Relaxed structures from a DFT study of Cr(CO)6 adsorbed on amorphous Al2O3 with 7.2 OH per nm²

They can include metastable forms and reference structures, such as a clean host or a free molecule. Learned potentials proposed many of the starting structures, and made any amorphous part.

A slab (Al36C6CrH14O67), relaxed in r2SCAN+rVV10 with the first 52 atoms held:
124
Lattice="10.3634 0 0 -0.0736 10.699 0 0 0 33" pbc="T T F"
H 0.559 4.656 5
H 9.607 0.713 5.199
H 5.632 10.403 5.731
O 0.467 5.129 5.829
O 9.748 10.666 5.761
H 9.216 6.821 6.071
O 5.081 10.394 6.52
H 5.85 3.325 6.611
H 1.074 0.032 6.696
O 8.667 6.339 6.703
O 9.895 2.857 6.856
O 7.309 9.059 6.923
O 7.394 1.112 7.008
O 5.21 2.731 7.013
O 2.407 3.369 7.13
Al 9.449 4.684 7.081
Al 1.776 5.05 7.104
O 2.843 6.349 7.106
Al 8.641 10.293 7.097
O 1.708 0.529 7.281
Al 1.059 2.227 7.485
Al 5.694 1.061 7.626
O 7.882 4.029 7.639
O 9.609 8.793 7.656
Al 5.698 9.097 7.78
Al 8.473 2.212 7.85
Al 8.071 7.673 7.858
O 3.776 9.044 8.201
Al 3.864 3.176 8.336
O 0.419 4.942 8.326
O 9.387 0.712 8.424
Al 3.141 7.388 8.432
O 4.031 1.361 8.509
O 6.329 7.542 8.528
Al 2.936 10.63 8.5
O 5.972 10.427 8.972
Al 6.879 4.149 9.114
O 0.801 2.328 9.245
O 5.134 4.168 9.174
Al 10.305 8.272 9.16
O 1.593 7.613 9.329
O 9.011 7.104 9.36
O 7.605 2.534 9.503
O 2.728 4.054 9.619
Al 0.226 0.58 9.739
O 4.096 6.629 9.674
Al 0.954 4.024 9.782
O 1.936 10.629 9.955
O 7.274 5.504 10.122
Al 5.875 6.843 10.183
O 9.971 9.604 10.252
Al 4.009 4.947 10.604
Al 5.876 10.118 10.638
Al 8.894 5.93 10.704
O 10.07 4.558 10.958
Al 8.007 1.817 11.094
Al 1.994 7.278 11.081
O 9.728 1.31 11.212
O 6.373 8.455 11.196
O 4.382 10.554 11.495
O 6.866 0.554 11.584
O 2.483 5.654 11.573
O 5.235 5.978 11.62
O 0.287 7.437 11.671
Al 2.55 10.406 11.675
O 4.489 3.606 11.815
Al 10.11 9.143 11.903
O 2.752 8.535 12.062
O 7.594 3.114 12.178
O 2.301 1.453 12.268
O 8.631 5.94 12.511
O 0.902 10.243 12.522
Al 0.392 1.23 12.727
Al 3.503 2.547 12.798
Al 6.007 3.346 12.816
Al 9.713 4.359 12.833
Al 7.084 8.522 12.874
Al 5.39 0.239 13.025
O 8.834 8.62 12.964
Al 2.265 5.398 13.306
Al 5.145 6.163 13.322
O 0.223 2.898 13.361
O 5.055 1.91 13.502
Al 9.961 7.057 13.46
O 0.566 5.533 13.558
H 1.618 3.341 13.842
O 2.582 3.714 13.813
O 6.503 7.16 13.801
O 6.652 10.002 13.791
O 6.035 4.734 13.934
O 3.502 6.561 13.891
Al 2.858 8.354 13.931
O 3.968 9.94 13.897
O 9.453 0.846 13.971
Al 7.654 5.642 14.095
O 0.998 8.06 14.175
O 8.644 4.168 14.341
Al 8.053 10.665 14.699
Al 9.232 2.523 14.771
O 8.863 6.762 14.945
H 4.022 9.981 14.868
H 0.845 8.383 15.072
O 1.95 0.851 15.194
O 7.623 1.602 15.295
H 8.576 7.603 15.357
O 3.015 8.633 15.696
O 8.444 9.416 15.845
H 7.014 1.851 15.993
C 2.207 1.009 16.296
O 10.122 2.622 16.264
H 3.07 7.887 16.293
H 10.161 3.513 16.614
H 8.784 9.65 16.71
O 5.509 1.853 17.338
C 4.417 1.654 17.639
O 2.023 4.266 17.637
C 2.229 3.155 17.812
Cr 2.634 1.328 18.107
C 2.999 10.21 18.44
C 0.81 0.92 18.491
O 10.099 0.606 18.708
O 3.276 9.133 18.699
C 2.984 1.727 19.927
O 3.194 1.977 21.021

A slab (Al36C6CrH14O67), relaxed in r2SCAN+rVV10 with the first 52 atoms held:
124
Lattice="10.3634 0 0 -0.0736 10.699 0 0 0 33" pbc="T T F"
H 0.559 4.656 5
H 9.607 0.713 5.199
H 5.632 10.403 5.731
O 0.467 5.129 5.829
O 9.748 10.666 5.761
H 9.216 6.821 6.071
O 5.081 10.394 6.52
H 5.85 3.325 6.611
H 1.074 0.032 6.696
O 8.667 6.339 6.703
O 9.895 2.857 6.856
O 7.309 9.059 6.923
O 7.394 1.112 7.008
O 5.21 2.731 7.013
O 2.407 3.369 7.13
Al 9.449 4.684 7.081
Al 1.776 5.05 7.104
O 2.843 6.349 7.106
Al 8.641 10.293 7.097
O 1.708 0.529 7.281
Al 1.059 2.227 7.485
Al 5.694 1.061 7.626
O 7.882 4.029 7.639
O 9.609 8.793 7.656
Al 5.698 9.097 7.78
Al 8.473 2.212 7.85
Al 8.071 7.673 7.858
O 3.776 9.044 8.201
Al 3.864 3.176 8.336
O 0.419 4.942 8.326
O 9.387 0.712 8.424
Al 3.141 7.388 8.432
O 4.031 1.361 8.509
O 6.329 7.542 8.528
Al 2.936 10.63 8.5
O 5.972 10.427 8.972
Al 6.879 4.149 9.114
O 0.801 2.328 9.245
O 5.134 4.168 9.174
Al 10.305 8.272 9.16
O 1.593 7.613 9.329
O 9.011 7.104 9.36
O 7.605 2.534 9.503
O 2.728 4.054 9.619
Al 0.226 0.58 9.739
O 4.096 6.629 9.674
Al 0.954 4.024 9.782
O 1.936 10.629 9.955
O 7.274 5.504 10.122
Al 5.875 6.843 10.183
O 9.971 9.604 10.252
Al 4.009 4.947 10.604
Al 5.886 10.12 10.64
Al 8.891 5.935 10.699
O 10.056 4.551 10.952
Al 8.017 1.817 11.09
Al 1.991 7.269 11.086
O 9.745 1.326 11.218
O 6.38 8.451 11.193
O 4.39 10.538 11.498
O 6.886 0.552 11.578
O 2.479 5.65 11.575
O 5.235 5.975 11.621
O 0.269 7.425 11.666
Al 2.555 10.4 11.679
O 4.512 3.571 11.77
Al 10.1 9.127 11.898
O 2.736 8.537 12.065
O 7.623 3.121 12.177
O 2.316 1.431 12.305
O 8.618 5.938 12.508
O 0.884 10.229 12.525
Al 0.415 1.209 12.721
Al 3.495 2.586 12.832
Al 6.008 3.34 12.782
Al 9.685 4.37 12.807
Al 7.072 8.513 12.874
Al 5.371 0.238 13.033
O 8.825 8.632 12.978
O 0.312 2.925 13.325
Al 2.276 5.351 13.321
Al 5.128 6.15 13.325
O 5.074 1.911 13.499
O 0.555 5.518 13.54
Al 9.967 7.044 13.465
H 1.245 3.253 13.662
O 2.637 3.737 13.811
O 6.492 7.152 13.804
O 6.646 10.001 13.787
O 9.414 0.938 13.94
O 6.044 4.723 13.916
O 3.493 6.573 13.884
Al 2.853 8.341 13.937
O 3.958 9.939 13.908
Al 7.64 5.636 14.083
O 0.985 8.055 14.181
O 8.645 4.141 14.323
Al 8.074 10.641 14.658
Al 9.138 2.521 14.862
O 8.858 6.734 14.942
H 4.021 9.975 14.878
H 0.796 8.438 15.047
O 1.718 0.654 15.19
O 7.632 1.532 15.393
H 8.585 7.58 15.352
O 3.023 8.62 15.703
O 8.578 9.406 15.779
H 6.964 1.707 16.058
C 1.986 0.789 16.293
O 10.116 2.667 16.279
H 3.015 7.861 16.286
H 0.014 3.567 16.479
H 8.655 9.619 16.71
O 5.365 0.953 17.14
C 4.281 1.012 17.52
O 2.329 4.051 17.533
C 2.391 2.929 17.744
Cr 2.5 1.068 18.087
C 2.504 9.907 18.45
C 0.655 1.014 18.576
O 2.545 8.797 18.716
O 9.922 0.907 18.871
C 3.026 1.442 19.87
O 3.352 1.677 20.939

A slab (Al36C6CrH14O67), relaxed in r2SCAN+rVV10 with the first 52 atoms held:
124
Lattice="10.3634 0 0 -0.0736 10.699 0 0 0 33" pbc="T T F"
H 0.559 4.656 5
H 9.607 0.713 5.199
H 5.632 10.403 5.731
O 0.467 5.129 5.829
O 9.748 10.666 5.761
H 9.216 6.821 6.071
O 5.081 10.394 6.52
H 5.85 3.325 6.611
H 1.074 0.032 6.696
O 8.667 6.339 6.703
O 9.895 2.857 6.856
O 7.309 9.059 6.923
O 7.394 1.112 7.008
O 5.21 2.731 7.013
O 2.407 3.369 7.13
Al 9.449 4.684 7.081
Al 1.776 5.05 7.104
O 2.843 6.349 7.106
Al 8.641 10.293 7.097
O 1.708 0.529 7.281
Al 1.059 2.227 7.485
Al 5.694 1.061 7.626
O 7.882 4.029 7.639
O 9.609 8.793 7.656
Al 5.698 9.097 7.78
Al 8.473 2.212 7.85
Al 8.071 7.673 7.858
O 3.776 9.044 8.201
Al 3.864 3.176 8.336
O 0.419 4.942 8.326
O 9.387 0.712 8.424
Al 3.141 7.388 8.432
O 4.031 1.361 8.509
O 6.329 7.542 8.528
Al 2.936 10.63 8.5
O 5.972 10.427 8.972
Al 6.879 4.149 9.114
O 0.801 2.328 9.245
O 5.134 4.168 9.174
Al 10.305 8.272 9.16
O 1.593 7.613 9.329
O 9.011 7.104 9.36
O 7.605 2.534 9.503
O 2.728 4.054 9.619
Al 0.226 0.58 9.739
O 4.096 6.629 9.674
Al 0.954 4.024 9.782
O 1.936 10.629 9.955
O 7.274 5.504 10.122
Al 5.875 6.843 10.183
O 9.971 9.604 10.252
Al 4.009 4.947 10.604
Al 5.885 10.12 10.64
Al 8.892 5.935 10.699
O 10.056 4.551 10.952
Al 8.017 1.817 11.09
Al 1.99 7.269 11.086
O 9.745 1.325 11.219
O 6.38 8.451 11.193
O 4.39 10.539 11.497
O 6.885 0.552 11.577
O 2.479 5.65 11.574
O 5.234 5.975 11.621
O 0.268 7.424 11.665
Al 2.554 10.401 11.679
O 4.513 3.571 11.77
Al 10.1 9.127 11.898
O 2.734 8.538 12.063
O 7.624 3.121 12.178
O 2.315 1.432 12.303
O 8.617 5.937 12.508
O 0.884 10.229 12.527
Al 0.414 1.209 12.723
Al 3.494 2.586 12.832
Al 6.007 3.339 12.783
Al 9.682 4.368 12.807
Al 7.072 8.512 12.874
Al 5.372 0.239 13.032
O 8.825 8.631 12.978
O 0.311 2.925 13.327
Al 2.274 5.352 13.32
Al 5.128 6.149 13.325
O 5.074 1.911 13.498
O 0.553 5.516 13.54
Al 9.965 7.043 13.464
H 1.245 3.253 13.662
O 2.637 3.737 13.81
O 6.492 7.152 13.804
O 6.647 10.001 13.787
O 9.413 0.938 13.944
O 6.043 4.722 13.916
O 3.492 6.573 13.883
Al 2.853 8.34 13.933
O 3.959 9.938 13.904
Al 7.639 5.636 14.085
O 0.985 8.053 14.178
O 8.644 4.141 14.325
Al 8.072 10.641 14.663
Al 9.133 2.521 14.865
O 8.857 6.734 14.942
H 4.018 9.974 14.875
H 0.801 8.428 15.049
O 1.763 0.692 15.19
O 7.624 1.533 15.394
H 8.585 7.579 15.356
O 3.019 8.622 15.699
O 8.569 9.407 15.786
H 6.963 1.711 16.064
C 2.012 0.801 16.3
O 10.105 2.66 16.287
H 3.016 7.864 16.284
H 0.006 3.559 16.49
H 8.669 9.63 16.713
O 5.356 1.1 17.231
C 4.265 1.089 17.594
O 2.2 4.035 17.683
C 2.293 2.908 17.844
Cr 2.467 1.04 18.116
C 2.552 9.877 18.44
C 0.61 0.879 18.515
O 9.868 0.702 18.737
O 2.642 8.768 18.696
C 2.909 1.375 19.93
O 3.179 1.587 21.019

A slab (Al36C6CrH14O67), relaxed in r2SCAN+rVV10 with the first 52 atoms held:
124
Lattice="10.3634 0 0 -0.0736 10.699 0 0 0 33" pbc="T T F"
H 0.559 4.656 5
H 9.607 0.713 5.199
H 5.632 10.403 5.731
O 0.467 5.129 5.829
O 9.748 10.666 5.761
H 9.216 6.821 6.071
O 5.081 10.394 6.52
H 5.85 3.325 6.611
H 1.074 0.032 6.696
O 8.667 6.339 6.703
O 9.895 2.857 6.856
O 7.309 9.059 6.923
O 7.394 1.112 7.008
O 5.21 2.731 7.013
O 2.407 3.369 7.13
Al 9.449 4.684 7.081
Al 1.776 5.05 7.104
O 2.843 6.349 7.106
Al 8.641 10.293 7.097
O 1.708 0.529 7.281
Al 1.059 2.227 7.485
Al 5.694 1.061 7.626
O 7.882 4.029 7.639
O 9.609 8.793 7.656
Al 5.698 9.097 7.78
Al 8.473 2.212 7.85
Al 8.071 7.673 7.858
O 3.776 9.044 8.201
Al 3.864 3.176 8.336
O 0.419 4.942 8.326
O 9.387 0.712 8.424
Al 3.141 7.388 8.432
O 4.031 1.361 8.509
O 6.329 7.542 8.528
Al 2.936 10.63 8.5
O 5.972 10.427 8.972
Al 6.879 4.149 9.114
O 0.801 2.328 9.245
O 5.134 4.168 9.174
Al 10.305 8.272 9.16
O 1.593 7.613 9.329
O 9.011 7.104 9.36
O 7.605 2.534 9.503
O 2.728 4.054 9.619
Al 0.226 0.58 9.739
O 4.096 6.629 9.674
Al 0.954 4.024 9.782
O 1.936 10.629 9.955
O 7.274 5.504 10.122
Al 5.875 6.843 10.183
O 9.971 9.604 10.252
Al 4.009 4.947 10.604
Al 5.886 10.119 10.64
Al 8.891 5.935 10.699
O 10.056 4.552 10.952
Al 8.016 1.816 11.09
Al 1.991 7.269 11.086
O 9.745 1.326 11.218
O 6.38 8.45 11.193
O 4.39 10.538 11.498
O 6.886 0.551 11.577
O 2.479 5.65 11.575
O 5.234 5.975 11.622
O 0.27 7.426 11.666
Al 2.555 10.401 11.679
O 4.512 3.571 11.77
Al 10.101 9.128 11.898
O 2.736 8.538 12.064
O 7.621 3.119 12.177
O 2.316 1.433 12.302
O 8.618 5.939 12.508
O 0.885 10.229 12.526
Al 0.416 1.21 12.721
Al 3.494 2.587 12.832
Al 6.007 3.339 12.783
Al 9.686 4.371 12.807
Al 7.072 8.513 12.873
Al 5.372 0.238 13.032
O 8.825 8.633 12.978
O 0.312 2.926 13.325
Al 2.276 5.352 13.321
Al 5.128 6.15 13.326
O 5.073 1.911 13.499
O 0.555 5.519 13.541
Al 9.966 7.045 13.464
H 1.245 3.253 13.662
O 2.637 3.737 13.811
O 6.492 7.152 13.804
O 6.647 10 13.787
O 9.418 0.937 13.942
O 6.043 4.723 13.916
O 3.493 6.575 13.885
Al 2.852 8.341 13.936
O 3.958 9.939 13.905
Al 7.639 5.636 14.083
O 0.984 8.056 14.18
O 8.645 4.142 14.322
Al 8.074 10.641 14.658
Al 9.135 2.521 14.86
O 8.857 6.734 14.942
H 4.014 9.977 14.876
H 0.798 8.436 15.048
O 1.76 0.693 15.193
O 7.629 1.533 15.387
H 8.584 7.579 15.354
O 3.016 8.627 15.701
O 8.572 9.407 15.782
H 6.966 1.713 16.058
C 2.028 0.835 16.295
O 10.107 2.67 16.281
H 3.017 7.872 16.29
H -0.011 3.574 16.486
H 8.678 9.628 16.708
O 5.402 1.21 17.24
C 4.304 1.185 17.578
O 2.23 4.105 17.56
C 2.324 2.985 17.763
Cr 2.508 1.128 18.097
C 0.658 0.975 18.539
C 2.608 9.972 18.455
O 2.71 8.867 18.724
O 9.924 0.806 18.8
C 2.969 1.516 19.893
O 3.256 1.761 20.972

A slab (Al36C6CrH14O67), relaxed in r2SCAN+rVV10 with the first 52 atoms held:
124
Lattice="10.3634 0 0 -0.0736 10.699 0 0 0 33" pbc="T T F"
H 0.559 4.656 5
H 9.607 0.713 5.199
H 5.632 10.403 5.731
O 0.467 5.129 5.829
O 9.748 10.666 5.761
H 9.216 6.821 6.071
O 5.081 10.394 6.52
H 5.85 3.325 6.611
H 1.074 0.032 6.696
O 8.667 6.339 6.703
O 9.895 2.857 6.856
O 7.309 9.059 6.923
O 7.394 1.112 7.008
O 5.21 2.731 7.013
O 2.407 3.369 7.13
Al 9.449 4.684 7.081
Al 1.776 5.05 7.104
O 2.843 6.349 7.106
Al 8.641 10.293 7.097
O 1.708 0.529 7.281
Al 1.059 2.227 7.485
Al 5.694 1.061 7.626
O 7.882 4.029 7.639
O 9.609 8.793 7.656
Al 5.698 9.097 7.78
Al 8.473 2.212 7.85
Al 8.071 7.673 7.858
O 3.776 9.044 8.201
Al 3.864 3.176 8.336
O 0.419 4.942 8.326
O 9.387 0.712 8.424
Al 3.141 7.388 8.432
O 4.031 1.361 8.509
O 6.329 7.542 8.528
Al 2.936 10.63 8.5
O 5.972 10.427 8.972
Al 6.879 4.149 9.114
O 0.801 2.328 9.245
O 5.134 4.168 9.174
Al 10.305 8.272 9.16
O 1.593 7.613 9.329
O 9.011 7.104 9.36
O 7.605 2.534 9.503
O 2.728 4.054 9.619
Al 0.226 0.58 9.739
O 4.096 6.629 9.674
Al 0.954 4.024 9.782
O 1.936 10.629 9.955
O 7.274 5.504 10.122
Al 5.875 6.843 10.183
O 9.971 9.604 10.252
Al 4.009 4.947 10.604
Al 5.886 10.114 10.635
Al 8.899 5.941 10.705
O 10.051 4.54 10.95
Al 8.026 1.813 11.093
Al 1.976 7.256 11.082
O 9.758 1.329 11.207
O 6.375 8.451 11.199
O 4.389 10.54 11.477
O 6.877 0.557 11.577
O 2.488 5.654 11.593
O 5.227 5.982 11.634
O 0.237 7.385 11.627
Al 2.56 10.393 11.667
O 4.51 3.57 11.76
Al 10.098 9.098 11.894
O 2.708 8.538 12.052
O 7.64 3.126 12.186
O 2.316 1.413 12.31
O 8.592 5.894 12.52
O 0.883 10.202 12.535
Al 0.418 1.179 12.722
Al 3.495 2.578 12.819
Al 6.007 3.348 12.766
Al 9.66 4.342 12.798
Al 7.06 8.505 12.886
Al 5.394 0.243 13.008
O 8.813 8.587 12.954
O 0.292 2.896 13.343
Al 2.259 5.368 13.342
Al 5.106 6.17 13.341
O 5.085 1.914 13.474
O 0.533 5.494 13.523
Al 9.923 7.005 13.452
H 1.257 3.25 13.644
O 9.319 0.915 13.824
O 2.598 3.726 13.771
O 6.481 7.149 13.821
O 6.657 10.005 13.797
O 6.027 4.72 13.915
O 3.463 6.627 13.918
Al 2.786 8.389 13.928
O 4.008 9.906 13.866
Al 7.624 5.607 14.11
O 0.921 8.02 14.143
O 8.655 4.101 14.371
Al 8.072 10.629 14.678
Al 9.198 2.47 14.771
H 4.055 10.022 14.832
O 8.838 6.7 14.944
H 0.644 8.583 14.879
O 1.32 0.786 15.27
H 8.584 7.547 15.361
H 1.995 0.117 15.526
O 7.771 1.514 15.527
O 2.724 9.009 15.632
O 8.659 9.377 15.733
H 7.01 1.748 16.064
O 0.091 2.401 16.065
C 1.135 1.691 16.257
O 4.919 0.918 16.428
H 2.434 8.466 16.367
O 2.86 4.684 16.738
H 8.805 9.559 16.662
C 3.929 1.278 16.917
C 2.715 3.628 17.161
Cr 2.426 1.885 17.827
C 1.955 0.123 18.276
O 1.556 9.74 18.491
C 0.982 2.549 18.865
C 3.55 2.123 19.306
O 0.124 2.956 19.501
O 4.251 2.266 20.204
